Relaxed crystal structures

La3SnS (Pm-3m), relaxed in r2SCAN+rVV10:
{"group": "Pm-3m", "cell": {"a": 5.45}, "sites": [["La", "3c", 0, 0.5, 0.5], ["Sn", "1a", 0, 0, 0], ["S", "1b", 0.5, 0.5, 0.5]]}
